Relaxed surfaces of Ge2Ga2O7 (P-1)

Miller indices refer to the conventional cell with roughly a = 5.4 Å, b = 6.9 Å, c = 6.7 Å, alpha = 64.1°, beta = 104.3°, gamma = 108.7°. A slab's termination, or an adsorbate's site, needn't be the most stable one. Unless it was free, the lattice is the bulk crystal's, which may come from another functional.

A (010) slab (8 Ga, 8 Ge and 28 O atoms), relaxed in r2SCAN:
44
Lattice="5.4033 0 0 -1.6097 6.5115 0 0 0 25.2326" pbc="T T F"
O 0.38 4.725 6.797
O 2.147 1.52 6.931
Ge 0.5 6.333 7.418
O 3.015 3.9 7.823
O 3.788 0.013 8.026
Ga 1.152 3.486 7.957
Ga 3.579 2.062 8.184
O -0.047 2.257 8.684
O -0.706 6.275 8.768
Ge 3.06 5.314 9.097
O 2.389 1.983 9.655
O 1.428 4.495 9.681
Ge 0.812 1.154 10.104
O 3.953 4.233 10.295
O 4.634 0.222 10.479
Ga 2.564 3.253 11.112
Ga 0.145 4.624 11.127
O 1.895 0.007 11.246
O 0.673 2.534 11.413
Ge 3.56 0.216 12.055
O 3.548 2.077 12.176
O 2.041 4.823 12.247
O -0.378 4.267 12.986
O 5.128 0.502 13.057
Ge -0.288 2.362 13.177
O 2.599 0.045 13.819
O 1.378 2.572 13.986
Ga 1.517 4.466 14.105
Ga -0.902 5.837 14.121
O 4.041 2.356 14.753
O 3.113 4.857 14.938
Ge 2.461 1.424 15.128
O 0.883 0.595 15.578
O 0.235 4.595 15.552
Ge 4.006 3.775 16.135
O 3.319 0.321 16.549
O 2.368 2.815 16.465
Ga 5.097 0.516 17.049
O -0.515 2.565 17.206
Ga 0.51 5.604 17.275
O 4.051 5.19 17.409
Ge 1.163 2.757 17.814
O 1.125 1.058 18.302
O 1.283 4.365 18.435

A (-121) slab (16 Ga, 16 Ge and 56 O atoms), relaxed in r2SCAN:
88
Lattice="7.536 0 0 -0.9409 8.6195 0 0 0 27.1823" pbc="T T F"
O 0.393 7.782 6.939
O 5.193 6.865 7.422
O 5.025 2.355 7.863
O 2.525 6.221 7.912
Ga 1.847 8.087 8.005
O -0.254 5.297 8.107
Ge -0.771 7.222 8.134
O 2.431 1.439 8.256
Ga 6.062 3.987 8.329
O 7.352 0.596 8.602
Ge 3.5 2.925 8.696
O 4.36 4.573 8.704
Ge 4.078 6.484 8.806
O 3.512 8.298 8.906
O 1.809 3.585 9
Ga 5.652 1.01 9.243
Ge 0.894 1.923 9.181
Ga 1.321 5.429 9.18
O 0.765 7.37 9.46
O 6.849 2.866 9.611
O 5.649 6.784 9.842
O 4.086 2.327 10.312
O 2.877 6.017 10.473
O 1.385 1.497 10.84
O 0.198 5.376 11.009
O 6.151 0.87 11.196
Ga 1.404 7.278 11.282
Ga 5.691 2.89 11.441
O 5.15 4.682 11.489
Ge 6.182 6.291 11.548
O 3.434 0.121 11.609
Ge 2.94 1.91 11.834
O 2.519 3.746 11.932
O -0.331 7.819 11.958
Ge 3.517 5.333 12.153
Ge 0.187 0.994 12.315
O -0.255 2.826 12.377
O 4.596 6.869 12.352
Ga 0.793 4.338 12.521
Ga 4.998 0.006 12.624
O 4.516 2.13 12.79
O 1.911 6.16 12.821
O 1.79 1.413 13.241
O 6.828 5.631 13.437
O 6.558 0.631 13.746
O 4.06 4.848 13.941
O 3.939 0.102 14.361
O 1.334 4.132 14.392
Ga 0.851 6.256 14.558
Ga 5.057 1.924 14.661
O 6.105 3.436 14.805
O 0.312 8.012 14.83
Ge 5.662 5.268 14.868
Ge 2.333 0.929 15.03
O 5.24 7.063 15.224
O 3.331 2.516 15.25
Ge 2.909 4.352 15.348
O 2.416 6.141 15.573
Ge 6.262 8.59 15.634
O 0.7 1.579 15.693
Ga 0.159 3.372 15.742
Ga 3.505 7.604 15.9
O -0.301 5.392 15.986
O 5.651 0.886 16.173
O 4.465 4.764 16.342
O 2.973 0.245 16.709
O 1.764 3.934 16.871
O -0.741 8.098 17.34
O 6.537 3.395 17.571
O 4.143 7.512 17.722
Ga 0.198 5.251 17.939
Ga 4.528 0.833 18.002
Ge 4.956 4.339 18.002
O 4.041 2.677 18.182
O 1.397 6.583 18.276
Ge 0.831 8.397 18.376
O 1.489 1.689 18.478
Ge 2.35 3.337 18.487
O 6.033 5.666 18.58
Ga -0.213 2.275 18.854
O 3.418 4.823 18.927
Ge 5.68 7.659 19.049
O 6.103 0.965 19.076
Ga 3.062 6.795 19.177
O 3.325 0.041 19.27
O 0.824 3.907 19.319
O -0.284 8.016 19.76
O 4.516 7.1 20.243

A (011) slab (8 Ga, 8 Ge and 28 O atoms), relaxed in r2SCAN:
44
Lattice="5.4033 0 0 0.5213 7.1657 0 0 0 24.0768" pbc="T T F"
O 2.445 6.236 6.951
O 4.98 7.111 7.156
Ga 0.882 0.478 7.492
O 5.314 2.31 7.48
O 2.256 1.886 7.576
Ge 3.864 5.782 7.884
Ge 1.218 3.311 8.207
Ga 3.865 1.417 8.327
O 5.558 4.855 8.361
O 2.908 4.223 8.557
O 3.89 6.813 9.388
O 0.5 0.382 9.457
O 4.087 2.285 10.043
O 1.354 2.892 9.971
Ga 5.816 5.827 10.02
Ge 2.98 3.751 10.483
O 2 5.314 10.8
Ge 0.238 1.579 10.868
O 4.496 4.801 10.962
Ga 3.324 6.598 11.237
O 4.612 0.221 11.74
O 1.834 0.951 11.691
O 2.922 3.371 12.337
O 0.297 2.64 12.386
Ga 4.732 4.159 12.84
O 3.56 5.956 13.114
Ge 1.893 2.012 13.209
O 0.652 5.444 13.277
Ge 5.076 7.006 13.594
O 3.447 1.306 14.034
O 0.777 0.7 14.106
Ga 2.24 4.931 14.056
O 1.631 3.209 14.62
O 4.166 3.944 14.688
O 5.147 6.534 15.519
Ga 3.669 2.175 15.75
O 2.498 5.903 15.716
Ge 0.913 0.28 15.87
Ge 4.191 4.975 16.192
O 5.278 1.705 16.501
O 2.22 1.281 16.597
Ga 1.249 3.114 16.585
O 3.076 3.646 16.921
O 5.61 4.521 17.126

A (-143) slab (28 Ga, 28 Ge and 98 O atoms), relaxed in r2SCAN:
154
Lattice="8.6707 0 0 3.4039 15.0939 0 0 0 25.9413" pbc="T T F"
O 5.765 3.527 6.733
O 7.723 5.424 6.896
O 9.662 7.27 7.118
O 0.909 3.819 7.296
O 3.277 5.509 7.365
Ge 9.525 5.569 7.437
Ga 7.489 3.524 7.482
Ga 6.619 6.676 7.623
O 8.162 1.774 7.741
Ge 4.574 4.34 7.667
O 5.142 7.889 7.742
O 2.375 1.178 8.446
O 3.663 14.43 8.453
O 7.448 7.924 8.648
O 9.33 9.695 8.64
Ga 1.055 2.443 8.731
O 5.545 5.523 8.665
Ga 3.742 6.813 8.711
O 11.114 11.871 8.68
O 3.885 3.156 8.757
Ge 9.366 7.929 8.909
Ge 7.713 0.433 9.043
O 2.567 8.147 9.028
Ga 2.588 10.077 8.981
Ga 5.384 14.412 9.034
O 7.446 14.603 8.994
Ge 4.128 1.263 9.113
O 5.986 1.461 9.134
O 9.409 5.988 9.201
Ge 5.894 8.873 9.161
O 4.556 10.135 9.213
O 5.976 12.621 9.315
O 7.713 3.894 9.4
O 1.656 3.653 10.111
O 6.782 10.138 10.102
O 8.815 12.13 10.106
O 8.538 1.554 10.224
O 10.384 14.287 10.24
O 3.528 5.611 10.283
Ge 10.663 12.383 10.312
O 5.277 7.696 10.376
Ga 8.645 10.287 10.377
Ga 7.468 13.298 10.434
Ga 6.693 2.693 10.504
Ge 5.3 11.348 10.479
Ge 3.469 3.747 10.614
Ge 8.882 4.807 10.596
Ga 5.636 5.735 10.699
O 3.715 1.858 10.77
O 5.329 3.894 10.836
O 9.025 8.297 10.826
O 10.633 10.444 10.786
O 3.818 12.412 10.862
O 7.457 5.983 11.009
O 5.548 14.802 11.011
O 8.127 14.613 11.726
O 9.719 5.908 11.837
O 6.335 12.367 11.769
O 6.56 1.467 11.947
O 8.31 3.605 11.945
O 3.141 7.984 11.87
O 4.789 10.071 11.937
Ga 4.455 13.658 12.067
Ge 9.975 14.651 12.135
Ge 3.278 0.643 12.165
Ga 8.716 1.639 12.19
Ga 2.845 6.18 12.227
Ge 4.969 8.203 12.21
Ga 10.457 9.196 12.216
O 10.222 12.816 12.233
Ge 8.294 7.097 12.267
O 3.211 4.19 12.395
O 4.952 6.282 12.403
O 11.816 14.896 12.427
O 6.832 8.262 12.477
O 8.698 10.556 12.543
O 1.848 1.841 12.579
O 4.104 1.791 13.363
O 9.329 8.17 13.398
O 6.211 3.83 13.514
O 2.523 10.464 13.464
O 4.404 12.444 13.538
O 6.144 14.536 13.546
O 7.804 5.91 13.708
Ga 7.569 9.53 13.726
Ge 4.387 10.523 13.731
Ge 9.733 11.629 13.674
Ga 6.51 12.546 13.714
Ga 5.907 1.993 13.751
Ge 2.673 2.989 13.777
Ge 8.051 4.075 13.807
Ga 4.901 5.068 13.875
O 6.312 0.027 13.997
O 8.062 2.164 13.994
O 4.567 8.654 14.005
O 6.214 10.742 14.072
O 8.308 12.818 14.104
O 1.229 4.113 14.216
O 3.02 6.359 14.172
O 3.808 3.924 14.93
O 10.569 12.743 14.932
O 5.537 6.314 15.08
O 9.002 10.429 15.115
O 4.026 14.832 15.105
O 2.237 1.774 15.172
O 7.393 8.282 15.155
Ga 3.72 12.991 15.243
Ge 9.144 13.919 15.346
Ge 5.887 14.979 15.327
Ga 7.93 0.939 15.437
Ga 1.888 5.428 15.507
Ge 4.055 7.378 15.463
Ge 7.364 6.343 15.629
Ga 9.381 8.439 15.564
O 4.079 11.03 15.565
O 6.085 2.078 15.718
O 7.642 4.438 15.702
O 5.827 13.115 15.658
O 9.211 6.596 15.836
O 2.574 8.588 15.84
O 7.7 15.073 15.83
O 10.314 14.832 16.542
O 3.38 6.105 16.627
O 4.8 8.591 16.728
O 8.618 12.737 16.74
O 8.636 2.171 16.807
Ge 1.823 2.369 16.829
Ge 3.461 9.853 16.781
Ge 6.909 3.199 16.898
O 1.91 4.123 16.947
Ga 3.972 4.314 16.908
O 6.789 10.579 16.913
Ga 6.768 8.649 16.961
Ge 8.66 10.797 17.032
O 2.067 0.476 17.185
Ga 4.897 1.189 17.21
Ga 5.613 11.913 17.23
O 6.913 6.855 17.262
O 8.696 9.031 17.302
O 10.578 10.802 17.293
O 3.811 13.203 17.277
O 3.577 2.454 17.495
O 5.693 4.296 17.488
O 6.461 1.858 18.2
O 4.214 10.837 18.199
Ga 2.736 12.05 18.319
Ge 4.781 14.385 18.274
Ga 7.134 0.108 18.459
Ge 8.501 13.157 18.504
O 6.079 13.217 18.576
O 8.446 14.907 18.645
O 8.364 11.456 18.823
O 10.303 13.302 19.046
O 0.186 0.105 19.208
